Relaxed structures: Fm-3m Ag(111) on P63/mmc WS2(0001)

4 cells of Ag(111) on 3 of WS2(0001), with [1-10] along [1-100]; the film is strained by −5.0% and −5.0% in the plane and +4.1% along its normal. The learned potential PET-MAD placed the film on the substrate, for up to three pairs of terminations. DFT then relaxed up to 6 Å on each side of the interface, with the rest of the substrate held and the rest of the film rigid, and the same atoms of each slab alone.

The interface (Ag20S24W12), relaxed in r2SCAN+rVV10:
56
Lattice="0 5.4861 0 -4.7511 -2.7431 0 0 0 48" pbc="T T F"
S -4.75 0.913 6.915
S -1.582 0.913 6.915
S -3.166 3.656 6.915
W -3.168 1.827 8.477
W -0.001 1.827 8.477
W -1.584 4.57 8.477
S -3.167 -1.829 10.039
S -1.584 0.914 10.039
S 0 3.657 10.039
S -1.584 -0.914 13.092
S -3.167 1.829 13.092
S 0 1.829 13.092
W -3.167 -1.829 14.654
W -1.584 0.914 14.654
W 0 3.657 14.654
S -1.584 -0.914 16.216
S -3.167 1.829 16.216
S 0 1.829 16.216
S -3.167 -1.829 19.302
S -1.584 0.914 19.302
S 0 3.657 19.302
W -1.584 -0.914 20.863
W -3.167 1.829 20.863
W 0 1.829 20.863
S -3.167 -1.829 22.425
S -1.584 0.914 22.425
S 0 3.657 22.425
S -1.59 -0.916 25.481
S -3.171 1.83 25.481
S 0 1.826 25.481
W -1.587 0.914 27.043
W -0.004 3.656 27.043
W -3.17 -1.83 27.051
S -1.578 -0.91 28.617
S -3.171 1.817 28.617
S -0.008 1.831 28.617
Ag -3.51 -1.68 31.426
Ag -1.132 -0.328 31.369
Ag -3.49 1.073 31.373
Ag -1.116 2.425 31.4
Ag -2.705 -0.301 33.824
Ag -0.332 1.062 33.834
Ag -2.702 2.439 33.833
Ag -0.326 3.811 33.816
Ag -4.295 -0.316 36.259
Ag -1.92 1.056 36.259
Ag -4.295 2.427 36.259
Ag -1.92 3.799 36.259
Ag -3.504 -1.691 38.7
Ag -1.128 -0.319 38.7
Ag -3.504 1.052 38.7
Ag -1.128 2.424 38.7
Ag -2.713 -0.316 41.174
Ag -0.337 1.055 41.174
Ag -2.713 2.426 41.174
Ag -0.337 3.798 41.174

The strained slab of Fm-3m Ag(111) alone (Ag20), relaxed in r2SCAN+rVV10:
20
Lattice="0 5.4861 0 -4.7511 -2.7431 0 0 0 23.04" pbc="T T F"
Ag -3.503 -1.685 6.609
Ag -1.127 -0.313 6.605
Ag -3.501 1.06 6.606
Ag -1.125 2.431 6.613
Ag -2.711 -0.311 9.081
Ag -0.336 1.061 9.078
Ag -2.712 2.434 9.079
Ag -0.336 3.804 9.08
Ag -4.295 -0.305 11.52
Ag -1.92 1.066 11.52
Ag -4.295 2.438 11.52
Ag -1.92 3.809 11.52
Ag -3.504 -1.68 13.961
Ag -1.128 -0.308 13.961
Ag -3.504 1.063 13.961
Ag -1.128 2.435 13.961
Ag -2.713 -0.306 16.435
Ag -0.337 1.066 16.435
Ag -2.713 2.437 16.435
Ag -0.337 3.809 16.435
